Orthorhombic LiIr2Sn2 from first principles

This crystal was modelled from MgIr2Sn2 (Pmmn; itself a constructed crystal) by replacing Mg by Li.

We optimised the atoms and lattice with plane-wave r2SCAN in VASP, keeping the symmetry. We then ran the hybrid HSE06 (VASP) on the result. For comparison we relaxed it with PBEsol (VASP) and the machine-learned potential MACE-MPA-0.

Computing times, on virtual CPUs of a shared Intel Xeon server
Method | k-points | One run
r2SCAN (VASP) | 8×7×3 | not given
r2SCAN (GPAW) | 8×7×3 | 2.7 min on 8 CPUs
PBEsol (VASP) | 8×7×3 | not given
revTPSS (VASP) | 8×7×3 | not given
MN15-L (VASP) | 8×7×3 | not given
HSE06 (VASP) | 8×8×4 | not given
MACE-MPA-0 | n/a | under 1 s on 1 CPU
One run is the wall time to compute the 10-atom cell from scratch, at fixed geometry with those k-points, plus any analysis of its bands, orbitals and charges, which differs between methods. HSE06 (VASP) takes its exact exchange from every second k-point along each axis.

HSE06 tends to make a metal's bands too wide and its moments too large, so a GGA is often nearer to measurement. The density of states is a broadened average over interpolated bands, and can be 20% or more from the value at the Fermi level itself. The k-mesh alone can make changes of about 3% in the density of states, so its trend here is hardly resolved.

{"space_group": "Pmmn (No. 59, origin choice 1)", "abc_angstrom": [4.341, 4.38, 9.524], "angles": [90, 90, 90], "sites": [["Li", "2a", 0, 0, 0.1696], ["Sn", "2a", 0, 0, 0.4901], ["Sn", "2a", 0, 0, 0.8368], ["Ir", "2b", 0, 0.5, 0.0058], ["Ir", "2b", 0, 0.5, 0.3378]]}

At 0 K, MACE-MPA-0 finds no imaginary vibration in a supercell of 40 atoms.

Property | Method and value
Formation energy (eV/atom) | r2SCAN gives −0.306, PBEsol gives −0.259, MACE-MPA-0 gives −0.265
Volume per atom (Å³) | r2SCAN gives 18.11, PBEsol gives 17.86, MACE-MPA-0 gives 18.41
Bulk modulus (GPa) | MACE-MPA-0 gives 110
Density of states within 0.4 eV of E_F (states/eV per atom) | r2SCAN gives 0.38, HSE06 gives 0.31, PBEsol gives 0.41

It has no band gap in r2SCAN, and the states at the Fermi level are mainly Ir d. It has none in HSE06 either.